Relaxed structures from a DFT study of interstitial H near the interface of HfO2/SiO2 on Si0.5Ge0.5(001) strained to Si

They can include metastable forms and reference structures, such as a clean host or a free molecule. Learned potentials proposed many of the starting structures, and made any amorphous part.

A periodic cell (Ge40H5Hf33O130Si82, charge -1), relaxed in r2SCAN:
290
Lattice="10.8885 0 0 0 10.8885 0 1.0953 -0.3708 38.3968" pbc="T T T"
O 2.858 2.75 0.019
O 8.323 8.127 0.06
Si 9.475 9.273 0.14
Si 4.047 3.863 0.169
Si 1.985 7.057 0.243
Si 4.051 9.441 0.242
Si 1.606 1.741 0.283
Si 7.498 1.811 0.433
Si 9.133 3.622 0.447
Si 7.224 6.97 0.354
Si 0.219 8.113 1.444
Si 2.847 0.096 1.51
Ge 5.618 8.23 1.545
Si 8.495 0.048 1.577
Si 5.662 2.756 1.552
Si 3.042 5.495 1.584
Ge 0.087 2.803 1.691
Si 8.323 5.416 1.691
Si 4.27 1.388 2.924
Si 9.778 6.799 2.947
Ge 1.555 9.521 2.899
Ge 1.569 4.205 2.992
Ge 4.331 6.845 3.043
Ge 7.034 9.61 2.955
Ge 9.765 1.324 3.122
Ge 6.944 4.095 3.078
Si 2.935 2.755 4.321
Si 8.405 8.18 4.31
Si 5.604 0.035 4.359
Si 8.375 2.743 4.435
Si 0.189 5.503 4.422
Si 2.939 8.232 4.372
Ge 0.275 -0.04 4.468
Ge 5.652 5.493 4.513
Ge 1.634 1.421 5.822
Ge 6.997 1.368 5.781
Ge 4.209 4.1 5.82
Si 9.741 4.11 5.805
Ge 1.589 6.858 5.779
Ge 7.087 6.887 5.841
Ge 9.695 9.512 5.809
Si 4.292 9.563 5.791
Si 2.977 0.035 7.211
Si 8.376 0.037 7.194
Si 11.081 2.75 7.203
Ge 5.641 2.752 7.209
Si 2.921 5.516 7.216
Si 8.418 5.466 7.216
Ge 0.208 8.178 7.237
Si 5.639 8.213 7.208
Si 9.72 1.384 8.585
Ge 1.576 4.129 8.595
Ge 7.026 4.13 8.626
Si 4.299 6.833 8.601
Ge 1.594 9.579 8.625
Ge 7.045 9.557 8.608
Ge 4.291 1.398 8.656
Ge 9.721 6.822 8.672
Si 11.033 0.014 9.982
Si 8.376 2.721 9.998
Si 2.971 2.831 10.017
Si 5.624 5.475 10.014
Si 2.978 8.195 9.996
Ge 5.708 0.049 10.06
Ge 11.104 5.457 10.085
Si 8.383 8.217 10.06
Ge 1.572 1.399 11.265
Ge 9.655 4.085 11.447
Ge 7 6.822 11.42
Ge 1.623 6.876 11.444
Ge 4.332 9.541 11.433
Ge 7.066 1.418 11.527
Si 4.329 4.14 11.471
Si 9.714 9.577 11.459
Si 2.958 0.116 12.667
Ge 11.088 2.67 12.752
Si 3.003 5.531 12.844
Si 11.092 8.228 12.808
Si 8.377 -0.015 12.944
Si 5.652 2.774 12.909
Si 8.321 5.475 12.857
Ge 5.705 8.2 12.934
Ge 1.602 4.094 14.069
Ge 1.646 9.645 14.055
Si 4.27 1.342 14.185
Si 9.731 6.856 14.152
Ge 9.775 1.325 14.299
Ge 6.985 4.128 14.374
Ge 4.232 6.907 14.39
Ge 7.076 9.549 14.503
Si 10.943 5.286 15.355
Si 0.579 0.223 15.545
Si 2.695 2.541 15.451
Si 3.294 8.819 15.545
Si 5.09 10.463 15.533
Si 8.742 3.004 15.57
Si 5.859 5.809 15.68
Si 8.317 7.847 15.781
O 9.825 4.191 15.898
O 1.616 1.416 15.96
O 7.088 6.814 16.041
H 0.806 5.952 16.435
O 3.191 3.323 16.776
H 5.326 0.056 16.924
O 8.306 2.241 16.933
O 11.217 10.261 16.921
O 2.531 8.714 17.015
O 5.16 5.538 17.12
O 9.011 8.03 17.255
Si 1.308 9.37 17.887
O 6.265 3.36 17.961
H 10.565 2.987 18.073
Si 2.657 3.517 18.323
O 10.086 5.812 18.253
Si 7.728 2.764 18.373
O 1.352 4.407 18.449
Si 5.366 4.603 18.419
Si 9.883 7.378 18.492
O 11.289 8.204 18.539
Si 10.501 4.271 18.801
O 2.612 2.003 18.917
O 3.932 4.239 19.042
O 1.977 10.306 19.025
O 8.72 3.793 19.071
O 7.324 1.484 19.282
O 6.201 5.373 19.578
Si 2.057 0.824 19.843
O 9.108 7.63 19.936
O 11.432 1.27 20.24
O 6.657 10.047 20.333
O 10.718 4.486 20.434
Si 7.488 0.553 20.57
O 9.09 0.284 20.751
O 2.934 0.627 21.19
Si 6.392 5.156 21.153
Si 10.361 1.024 21.388
Si 9.286 7.938 21.517
Hf 6.008 8.771 21.658
O 5.28 4.118 21.751
O 7.814 4.709 21.767
O 6.242 6.651 21.782
O 10.392 8.982 21.866
O 7.051 1.214 21.976
O 3.276 5.758 21.991
Hf 9.818 4.44 22.073
O 4.126 8.26 22.225
O 10.005 2.391 22.264
O 7.893 8.44 22.304
O 9.497 6.571 22.436
O 2.849 3.146 22.513
Si 3.897 4.36 22.52
O 1.544 7.676 22.484
O 11.02 0.272 22.672
Si 3.015 7.181 22.696
O 5.408 10.265 22.911
Hf 3.153 1.029 23.104
O 11.321 4.78 23.444
Hf 0.695 9.234 23.435
Hf 7.613 6.5 23.516
O 2.583 9.957 23.613
Hf 6.575 0.84 23.863
O 4.904 1.954 23.918
O 1.597 1.797 24.06
O 3.856 4.597 24.181
O 6.467 4.963 24.178
Hf 10.436 1.534 24.283
O 8.885 4.808 24.309
O 5.9 7.575 24.299
O 8.406 1.933 24.357
O 3.346 7.2 24.373
Hf 4.454 9.164 24.436
Hf 1.864 3.812 24.497
Hf 10.427 6.027 24.999
O 8.679 7.374 25.046
O 11.45 7.837 24.979
O 10.65 10.593 25.064
O 6.226 10.122 25.219
Hf 7.527 3.585 25.337
Hf 5.065 5.932 25.306
O 3.728 0.326 25.393
O 11.014 3.057 25.59
O 1.376 5.478 25.761
O 6.578 1.651 25.885
Hf 4.552 2.195 26.049
O 2.723 3.002 26.233
O 5.602 4.002 26.292
Hf 2.151 7.304 26.316
O 3.724 8.753 26.345
O 6.679 6.283 26.671
O 3.756 6.011 26.825
O 8.614 9.741 26.816
O 9.8 6.003 26.897
Hf 8.307 7.555 27.044
Hf 6.842 -0.255 27.069
Hf 10.531 10.397 27.105
O 1.465 0.76 27.186
O 8.006 3.747 27.239
O 1.295 9.11 27.189
Hf 3.037 10.461 27.214
O 9.931 1.432 27.364
Hf 0.95 2.7 27.474
O 4.691 0.891 27.692
O 6.495 8.823 27.884
Hf 6.51 4.9 28.213
O 9.99 7.943 28.318
O 1.93 6.881 28.385
O 7.277 1.118 28.52
O 10.399 3.907 28.517
O 2.246 3.786 28.644
Hf 8.886 2.487 28.696
O 4.906 3.663 28.811
Hf 3.383 5.469 28.805
O 8.042 6.155 28.855
Hf 9.972 5.86 29.037
O 5.228 6.385 29.175
O 2.79 9.695 29.185
O 10.631 10.325 29.203
Hf 0.843 8.504 29.291
Hf 5.606 1.861 29.53
O 0.942 1.861 29.684
O 7.307 3.454 29.732
Hf 5.782 8.321 29.706
O 5.417 10.478 29.999
O 3.738 1.493 30.237
O 11.061 6.941 30.435
Hf 2.379 2.969 30.518
O 9.29 1.868 30.597
O 2.909 5.118 30.703
O 7.397 8.198 30.694
Hf 3.606 10.346 30.84
Hf 10.914 0.484 30.905
O 9.552 4.647 31.065
O 4.42 8.459 31.216
O 0.95 9.354 31.208
O 5.869 2.49 31.573
Hf 7.945 3.235 31.71
O 1.96 0.846 31.941
O 1.079 3.68 31.979
Si 10.596 4.492 32.276
Si 7.727 8.403 32.26
O 3.526 3.384 32.393
O 7.098 4.92 32.41
O 9.188 7.846 32.534
Hf 11.18 7.862 32.454
O 9.9 0.083 32.605
O 2.41 7.209 32.587
O 7.478 9.95 32.639
Si 4.85 2.599 32.844
Hf 2.528 5.181 32.775
O 11.252 5.807 32.938
O 7.832 1.705 32.961
O 3.239 9.834 33.031
O 6.522 7.587 33.084
Si 8.428 0.242 33.246
O 4.274 1.124 33.236
Si 2.768 0.47 33.322
O 4.748 5.939 33.271
Hf 4.078 7.947 33.273
O 9.793 3.574 33.388
Si 6.398 5.934 33.419
O 5.457 3.321 34.18
O 11.219 8.709 34.256
O 1.948 0.769 34.647
O 2.458 5.197 34.745
O 7.209 5.839 34.837
O 8.283 0.063 34.874
Si 10.008 3.43 35.045
O 3.442 7.615 35.141
O 11.531 2.874 35.404
O 8.81 2.51 35.586
O 9.67 4.912 35.582
O 9.284 7.465 35.579
O 3.507 2.541 35.668
Si 5.134 2.799 35.706
Si 10.784 8.134 35.69
O 6.217 1.568 35.843
Si 1.98 1.948 35.769
Si 8.517 6.052 35.79
Si 2.469 6.451 35.761
Si 7.83 1.242 35.88
O 11.85 6.976 36.063
O 10.844 9.215 36.939
O 5.472 3.795 36.959
O 1.896 1.251 37.232
O 2.901 5.889 37.23
O 7.917 5.961 37.299
O 8.163 0.783 37.385
H 5.754 9.622 37.398
H 10.707 3.671 37.513
O 4.028 7.951 38.215

A periodic cell (Ge40H5Hf33O130Si82, charge -1), relaxed in r2SCAN:
290
Lattice="10.8885 0 0 0 10.8885 0 1.0953 -0.3708 38.3968" pbc="T T T"
O 2.852 2.748 0.008
O 8.315 8.13 0.05
Si 9.468 9.275 0.132
Si 4.039 3.863 0.163
Si 1.976 7.053 0.231
Si 4.044 9.436 0.228
Si 1.598 1.741 0.27
Si 7.218 6.971 0.346
Si 7.491 1.811 0.419
Si 9.127 3.62 0.433
Si 0.211 8.111 1.431
Si 2.839 0.092 1.492
Si 5.654 2.753 1.539
Ge 5.609 8.226 1.535
Si 8.485 0.048 1.565
Si 3.032 5.492 1.574
Ge 0.079 2.799 1.68
Si 8.318 5.414 1.677
Si 4.262 1.383 2.907
Si 9.772 6.795 2.933
Ge 1.548 9.517 2.883
Ge 7.026 9.606 2.943
Ge 1.561 4.2 2.98
Ge 4.324 6.84 3.032
Ge 9.756 1.32 3.111
Ge 6.939 4.093 3.061
Si 5.594 0.03 4.344
Si 2.927 2.748 4.305
Si 8.397 8.174 4.295
Si 8.365 2.742 4.42
Si 0.181 5.498 4.408
Si 2.931 8.228 4.358
Ge 5.646 5.485 4.498
Ge 0.267 10.841 4.452
Ge 1.627 1.412 5.806
Ge 6.986 1.367 5.763
Ge 4.203 4.09 5.802
Si 9.734 4.105 5.79
Ge 1.58 6.852 5.764
Ge 7.08 6.879 5.825
Ge 9.687 9.504 5.794
Si 4.283 9.557 5.776
Si 2.967 0.026 7.199
Si 8.368 0.036 7.168
Ge 5.623 2.737 7.199
Si 11.072 2.74 7.184
Si 2.918 5.508 7.193
Si 8.412 5.459 7.202
Si 5.631 8.205 7.188
Ge 11.086 8.169 7.224
Si 9.715 1.372 8.566
Ge 1.576 4.117 8.566
Ge 7.017 4.118 8.602
Si 4.29 6.825 8.581
Ge 1.584 9.569 8.612
Ge 7.036 9.559 8.575
Ge 4.277 1.381 8.655
Ge 9.714 6.813 8.663
Si 11.025 0.003 9.973
Si 8.362 2.702 9.971
Si 2.95 2.818 10.008
Si 5.619 5.467 9.987
Si 2.967 8.183 9.982
Si 8.377 8.236 10.028
Ge 5.695 0.018 10.052
Ge 11.113 5.44 10.057
Ge 1.549 1.389 11.27
Si 4.323 4.13 11.438
Ge 9.659 4.066 11.398
Ge 6.986 6.85 11.366
Ge 1.619 6.86 11.432
Ge 4.317 9.513 11.438
Ge 7.063 1.387 11.503
Si 9.706 9.573 11.456
Si 2.947 0.101 12.663
Si 8.349 5.516 12.747
Ge 11.025 2.631 12.757
Si 3.013 5.52 12.826
Si 11.082 8.209 12.797
Si 5.651 2.758 12.857
Ge 5.678 8.15 12.945
Si 8.366 -0.029 12.954
Ge 1.585 4.077 13.996
Si 9.72 6.836 14.144
Ge 1.638 9.613 14.051
Si 4.281 1.33 14.164
Ge 7.036 4.17 14.192
Ge 9.712 1.318 14.368
Ge 4.233 6.842 14.444
Ge 7.054 9.511 14.491
Si 10.972 5.27 15.327
Si 2.652 2.509 15.368
Si 0.551 0.178 15.541
Si 8.687 3.115 15.536
Si 3.296 8.796 15.547
Si 5.084 10.448 15.523
Si 5.905 5.675 15.657
Si 8.271 7.797 15.775
O 1.595 1.379 15.903
O 9.903 4.16 15.915
O 7.056 6.756 16.081
H 0.839 5.943 16.409
O 3.067 3.313 16.711
O 7.917 2.688 16.833
H 5.32 0.041 16.913
O 5.312 5.101 17.038
O 2.549 8.711 17.03
O 11.236 10.251 16.95
O 8.988 7.999 17.242
Si 1.313 9.336 17.904
H 7.998 0.936 18.25
Si 2.583 3.327 18.262
O 10.039 5.78 18.253
O 6.186 3.015 18.437
O 1.033 3.842 18.367
Si 7.76 2.383 18.526
Si 5.338 4.356 18.477
Si 9.86 7.373 18.479
O 11.294 8.134 18.498
O 2.755 1.82 18.823
O 9.194 3.3 18.881
Si 10.441 4.335 18.928
O 3.768 4.213 18.955
O 1.942 10.212 19.113
O 6.098 5.355 19.527
Si 2.146 0.755 19.861
O 9.118 7.603 19.932
O 7.409 1.997 20.224
O 0.702 1.385 20.259
O 6.691 10.157 20.308
O 9.286 0.256 20.508
O 10.715 4.7 20.487
Si 7.686 0.524 20.76
Si 6.362 5.263 21.104
O 3.028 0.6 21.205
Si 10.434 1.049 21.304
Si 9.331 7.941 21.505
O 7.822 4.843 21.679
O 6.232 6.776 21.705
Hf 6.072 8.974 21.737
O 5.308 4.203 21.77
O 10.436 8.996 21.803
O 3.304 5.82 21.983
Hf 9.778 4.459 22.124
O 9.993 2.406 22.178
O 4.18 8.354 22.239
O 7.939 8.447 22.276
O 7.593 0.418 22.388
O 2.913 3.171 22.518
Si 3.921 4.422 22.532
O 9.552 6.611 22.476
O 1.596 7.749 22.451
O 11.024 0.296 22.623
Si 3.066 7.257 22.671
O 5.209 10.485 22.972
Hf 3.26 1.046 23.116
O 11.319 4.771 23.439
Hf 0.695 9.273 23.406
Hf 7.608 6.575 23.474
O 2.558 10.009 23.659
Hf 6.61 0.812 24.034
O 1.617 1.808 24.017
O 4.992 2.051 23.987
Hf 10.442 1.562 24.216
O 3.848 4.67 24.184
O 6.469 5.044 24.151
O 8.881 4.852 24.259
O 5.912 7.655 24.266
O 8.408 2.063 24.378
O 3.36 7.263 24.361
Hf 1.882 3.814 24.484
Hf 4.418 9.224 24.453
O 11.45 7.87 24.949
Hf 10.429 6.069 24.968
O 8.667 7.411 25.032
O 10.615 10.643 25.038
Hf 7.53 3.658 25.328
Hf 5.074 6 25.287
O 6.246 10.113 25.265
O 3.769 0.372 25.404
O 11.03 3.057 25.567
O 1.372 5.509 25.739
O 6.623 1.655 25.995
Hf 4.581 2.245 26.097
O 2.738 3.022 26.223
O 5.612 4.052 26.263
Hf 2.142 7.331 26.298
O 3.714 8.787 26.355
O 6.678 6.313 26.659
O 3.756 6.049 26.808
O 8.605 9.779 26.843
O 9.795 6.03 26.867
Hf 8.303 7.586 27.032
Hf 10.526 10.441 27.083
Hf 6.824 -0.238 27.151
O 1.464 0.786 27.164
O 8.01 3.783 27.239
O 1.28 9.137 27.175
Hf 3.033 10.492 27.219
O 9.937 1.469 27.382
Hf 0.941 2.724 27.455
O 4.705 0.883 27.716
O 6.501 8.808 27.9
Hf 6.507 4.921 28.197
O 9.983 7.956 28.31
O 1.918 6.902 28.368
O 10.407 3.939 28.508
O 7.301 1.116 28.59
O 2.249 3.8 28.629
Hf 8.888 2.526 28.701
O 4.912 3.638 28.748
Hf 3.362 5.492 28.779
O 8.036 6.178 28.84
Hf 9.967 5.889 29.021
O 5.216 6.377 29.169
O 2.774 9.72 29.178
O 10.624 10.346 29.188
Hf 11.718 8.532 29.278
Hf 5.611 1.883 29.541
O 0.946 1.876 29.671
O 7.297 3.483 29.733
Hf 5.778 8.308 29.715
O 5.415 10.465 29.992
O 3.745 1.505 30.244
O 11.056 6.963 30.424
Hf 2.378 2.982 30.507
O 9.303 1.911 30.6
O 2.919 5.129 30.685
O 7.39 8.186 30.704
Hf 3.606 10.353 30.832
Hf 10.911 0.505 30.893
O 9.541 4.677 31.053
O 4.403 8.458 31.209
O 0.939 9.374 31.198
O 5.861 2.52 31.573
Hf 7.942 3.262 31.709
O 1.954 0.863 31.932
O 1.071 3.704 31.955
Si 10.588 4.513 32.259
Si 7.72 8.414 32.266
O 3.513 3.399 32.39
O 7.094 4.946 32.407
Hf 11.173 7.882 32.445
O 9.182 7.862 32.542
O 9.892 0.097 32.589
O 2.401 7.228 32.581
O 7.468 9.966 32.623
Si 4.839 2.62 32.843
Hf 2.519 5.199 32.759
O 7.823 1.721 32.947
O 11.245 5.825 32.926
O 3.239 9.851 33.021
O 6.512 7.608 33.096
Si 8.42 0.258 33.23
O 4.27 1.143 33.232
Si 2.763 0.487 33.311
O 4.74 5.955 33.262
Hf 4.069 7.961 33.273
O 9.787 3.591 33.371
Si 6.388 5.952 33.419
O 5.448 3.341 34.176
O 11.216 8.721 34.251
O 1.942 0.78 34.637
O 2.449 5.206 34.728
O 7.197 5.85 34.836
O 8.275 0.075 34.857
Si 10.002 3.442 35.029
O 3.43 7.622 35.136
O 11.524 2.885 35.388
O 8.803 2.521 35.568
O 9.663 4.923 35.568
O 9.275 7.475 35.571
O 3.499 2.553 35.66
Si 5.126 2.811 35.7
Si 10.777 8.142 35.682
O 6.21 1.58 35.831
Si 1.972 1.959 35.758
Si 8.51 6.062 35.782
Si 2.458 6.454 35.751
Si 7.823 1.253 35.865
O 11.839 6.98 36.053
O 10.839 9.22 36.932
O 5.464 3.803 36.954
O 1.885 1.26 37.219
O 2.889 5.885 37.217
O 7.912 5.963 37.291
O 8.159 0.79 37.368
H 5.748 9.614 37.384
H 10.702 3.666 37.499
O 4.022 7.944 38.201

A periodic cell (Ge40H5Hf33O130Si82, charge +1), relaxed in r2SCAN:
290
Lattice="10.8885 0 0 0 10.8885 0 1.0953 -0.3708 38.3968" pbc="T T T"
O 2.844 2.746 0.023
O 8.308 8.125 0.069
Si 9.461 9.268 0.134
Si 4.034 3.857 0.157
Si 1.968 7.047 0.234
Si 4.033 9.437 0.227
Si 1.591 1.736 0.265
Si 7.211 6.962 0.34
Si 7.485 1.804 0.421
Si 9.118 3.616 0.435
Si 0.201 8.102 1.436
Si 2.828 0.09 1.496
Si 5.645 2.746 1.54
Ge 5.601 8.222 1.528
Si 8.477 0.041 1.569
Si 3.025 5.484 1.576
Ge 0.07 2.793 1.676
Si 8.305 5.408 1.681
Si 4.251 1.379 2.908
Si 9.759 6.788 2.935
Ge 1.533 9.514 2.883
Ge 7.013 9.6 2.94
Ge 1.549 4.194 2.977
Ge 4.312 6.841 3.024
Ge 9.747 1.318 3.108
Ge 6.923 4.088 3.063
Si 5.581 0.023 4.343
Si 2.913 2.742 4.307
Si 8.381 8.168 4.295
Si 8.353 2.736 4.419
Si 0.165 5.488 4.408
Si 2.918 8.224 4.355
Ge 5.628 5.486 4.495
Ge 0.252 10.838 4.454
Ge 1.612 1.407 5.808
Ge 6.976 1.357 5.758
Ge 4.188 4.09 5.799
Si 9.717 4.097 5.79
Ge 1.567 6.845 5.756
Ge 7.062 6.872 5.824
Ge 9.67 9.501 5.792
Si 4.267 9.553 5.773
Si 2.954 0.019 7.2
Si 8.347 0.026 7.178
Ge 5.62 2.743 7.186
Si 11.054 2.732 7.186
Si 8.389 5.448 7.2
Si 2.896 5.503 7.198
Si 5.609 8.199 7.19
Ge 11.073 8.163 7.215
Ge 4.275 1.389 8.633
Si 9.697 1.365 8.567
Ge 1.55 4.116 8.571
Ge 6.998 4.113 8.612
Si 4.273 6.816 8.581
Ge 9.694 6.806 8.644
Ge 7.008 9.544 8.584
Ge 1.564 9.561 8.606
Si 11.001 -0.014 9.973
Si 8.353 2.698 9.979
Si 2.944 2.816 9.99
Si 5.592 5.46 10
Si 2.943 8.177 9.984
Si 8.351 8.203 10.026
Ge 5.678 0.04 10.056
Ge 11.074 5.444 10.067
Ge 1.551 1.376 11.23
Si 4.292 4.122 11.446
Ge 9.632 4.064 11.422
Ge 6.973 6.818 11.384
Ge 1.602 6.852 11.434
Ge 4.304 9.508 11.417
Si 9.674 9.541 11.441
Ge 7.064 1.39 11.517
Si 2.911 0.106 12.678
Ge 11.073 2.647 12.729
Si 2.969 5.506 12.842
Si 8.299 5.474 12.821
Si 11.022 8.182 12.816
Si 5.634 2.753 12.864
Ge 5.688 8.188 12.92
Si 8.353 -0.066 12.954
Ge 1.62 9.576 14.003
Ge 1.562 4.068 14.057
Si 4.276 1.326 14.156
Si 9.683 6.81 14.185
Ge 9.845 1.224 14.263
Ge 6.946 4.142 14.296
Ge 4.19 6.923 14.355
Ge 7.035 9.52 14.513
Si 2.688 2.507 15.393
Si 10.893 5.212 15.371
Si 8.686 2.962 15.475
Si 5.066 10.469 15.544
Si 3.245 8.842 15.58
Si 5.825 5.796 15.69
Si 8.267 7.829 15.799
O 1.727 1.28 15.893
O 9.804 4.082 15.932
O 7.053 6.781 16.105
Si 11.132 0.729 16.256
H 0.743 5.859 16.474
O 3.104 3.313 16.738
O 8.095 2.219 16.795
H 5.31 0.069 16.931
O 11.289 10.124 16.871
O 5.1 5.429 17.088
O 2.561 8.613 17.063
H 10.561 1.572 17.321
O 8.975 8.063 17.262
Si 1.34 9.295 17.919
O 6.462 3.557 18.235
Si 7.839 2.711 18.328
Si 2.602 3.362 18.286
O 10.027 5.871 18.309
O 1.071 3.951 18.361
Si 5.305 4.654 18.491
Si 9.818 7.462 18.533
O 11.278 8.167 18.569
O 9.231 3.436 18.781
O 2.676 1.865 18.866
O 3.818 4.199 18.984
Si 10.508 4.456 18.967
O 1.984 10.236 19.056
O 7.446 1.477 19.264
O 5.945 5.584 19.642
Si 2.095 0.751 19.878
O 9.027 7.729 19.944
O 0.594 1.273 20.229
O 6.687 10.062 20.303
O 10.744 4.698 20.53
Si 7.546 0.541 20.573
O 9.149 0.27 20.735
O 2.977 0.59 21.207
Si 6.418 5.19 21.15
Si 10.403 1.033 21.387
O 7.864 4.525 21.382
Si 9.23 7.992 21.544
Hf 6.028 8.803 21.655
O 5.319 4.151 21.773
O 6.425 6.665 21.843
O 10.415 8.947 21.874
O 7.098 1.212 21.962
O 3.289 5.755 21.987
O 10.05 2.419 22.224
Hf 9.745 4.463 22.163
O 4.174 8.23 22.185
O 9.351 6.58 22.391
O 7.9 8.581 22.376
O 2.885 3.141 22.499
Si 3.921 4.365 22.527
O 1.579 7.689 22.473
O 11.04 0.271 22.667
Si 3.046 7.184 22.691
O 5.413 10.286 22.905
Hf 3.184 1.036 23.133
Hf 0.719 9.227 23.443
O 11.324 4.815 23.464
O 2.607 9.953 23.607
Hf 7.619 6.649 23.666
Hf 6.609 0.855 23.863
O 4.937 1.968 23.914
O 1.611 1.809 24.052
O 6.504 5.02 24.14
O 3.869 4.606 24.181
Hf 10.459 1.534 24.295
O 8.434 1.985 24.325
O 8.892 4.867 24.268
O 3.383 7.214 24.365
O 5.913 7.63 24.355
Hf 1.874 3.826 24.499
Hf 4.464 9.201 24.457
O 11.495 7.825 24.98
Hf 10.463 6.03 25.063
O 8.771 7.458 25.114
O 10.666 10.596 25.062
O 6.247 10.155 25.217
Hf 7.531 3.611 25.336
Hf 5.072 5.932 25.306
O 3.741 0.341 25.371
O 11.028 3.077 25.582
O 1.414 5.48 25.789
O 6.613 1.676 25.872
Hf 4.575 2.204 26.054
O 2.745 3.007 26.22
O 5.618 4.017 26.248
Hf 2.186 7.318 26.334
O 3.745 8.776 26.354
O 6.733 6.274 26.641
O 3.792 6.029 26.83
O 8.63 9.77 26.847
O 9.823 5.993 26.935
Hf 6.846 -0.247 27.085
Hf 8.33 7.589 27.111
Hf 10.549 10.418 27.116
O 1.483 0.775 27.171
O 8.027 3.758 27.227
O 1.309 9.118 27.191
Hf 3.045 10.475 27.229
O 9.951 1.453 27.351
Hf 0.967 2.715 27.483
O 4.72 0.883 27.672
O 6.526 8.811 27.88
Hf 6.54 4.916 28.213
O 10.003 7.945 28.345
O 1.972 6.901 28.393
O 7.295 1.132 28.515
O 10.419 3.912 28.526
O 2.273 3.788 28.641
Hf 8.905 2.493 28.7
O 4.937 3.66 28.765
Hf 3.407 5.471 28.814
O 8.053 6.173 28.87
Hf 9.985 5.853 29.077
O 5.255 6.383 29.169
O 2.798 9.72 29.187
O 10.649 10.333 29.199
Hf 0.863 8.511 29.302
Hf 5.629 1.879 29.528
O 0.954 1.866 29.669
O 7.328 3.47 29.725
Hf 5.798 8.323 29.712
O 5.439 10.479 29.979
O 3.76 1.505 30.219
O 11.097 6.937 30.44
Hf 2.387 2.967 30.522
O 9.306 1.88 30.595
O 2.938 5.112 30.702
O 7.413 8.2 30.693
Hf 3.637 10.359 30.839
Hf 10.928 0.49 30.908
O 9.565 4.666 31.06
O 4.432 8.465 31.209
O 0.949 9.361 31.211
O 5.88 2.505 31.562
Hf 7.957 3.243 31.715
O 1.976 0.859 31.924
O 1.085 3.69 31.971
Si 10.605 4.503 32.276
Si 7.739 8.403 32.262
O 3.529 3.38 32.394
O 7.105 4.926 32.402
O 9.199 7.843 32.534
Hf 11.191 7.868 32.463
O 9.909 0.092 32.6
O 2.421 7.213 32.583
O 7.488 9.952 32.632
Si 4.86 2.602 32.836
Hf 2.541 5.185 32.776
O 11.261 5.813 32.945
O 7.833 1.707 32.954
O 3.244 9.838 33.018
O 6.527 7.59 33.079
Si 8.435 0.245 33.24
O 4.29 1.12 33.215
Si 2.778 0.475 33.31
O 4.751 5.942 33.264
Hf 4.085 7.952 33.276
O 9.79 3.579 33.375
Si 6.401 5.937 33.412
O 5.463 3.322 34.173
O 11.225 8.716 34.261
O 1.952 0.775 34.63
O 2.462 5.194 34.743
O 7.209 5.839 34.83
O 8.288 0.063 34.866
Si 10.007 3.43 35.033
O 3.446 7.612 35.141
O 11.529 2.877 35.392
O 8.81 2.511 35.58
O 9.672 4.912 35.574
O 9.286 7.465 35.58
O 3.508 2.539 35.662
Si 5.135 2.797 35.696
Si 10.785 8.134 35.689
O 6.217 1.568 35.838
Si 1.978 1.952 35.753
Si 8.518 6.051 35.779
Si 2.47 6.449 35.756
Si 7.829 1.242 35.867
O 11.854 6.979 36.066
O 10.838 9.213 36.943
O 5.465 3.792 36.955
O 1.886 1.252 37.217
O 2.897 5.877 37.226
O 7.915 5.953 37.289
O 8.158 0.779 37.376
H 5.735 9.617 37.384
H 10.696 3.671 37.505
O 4.007 7.946 38.218
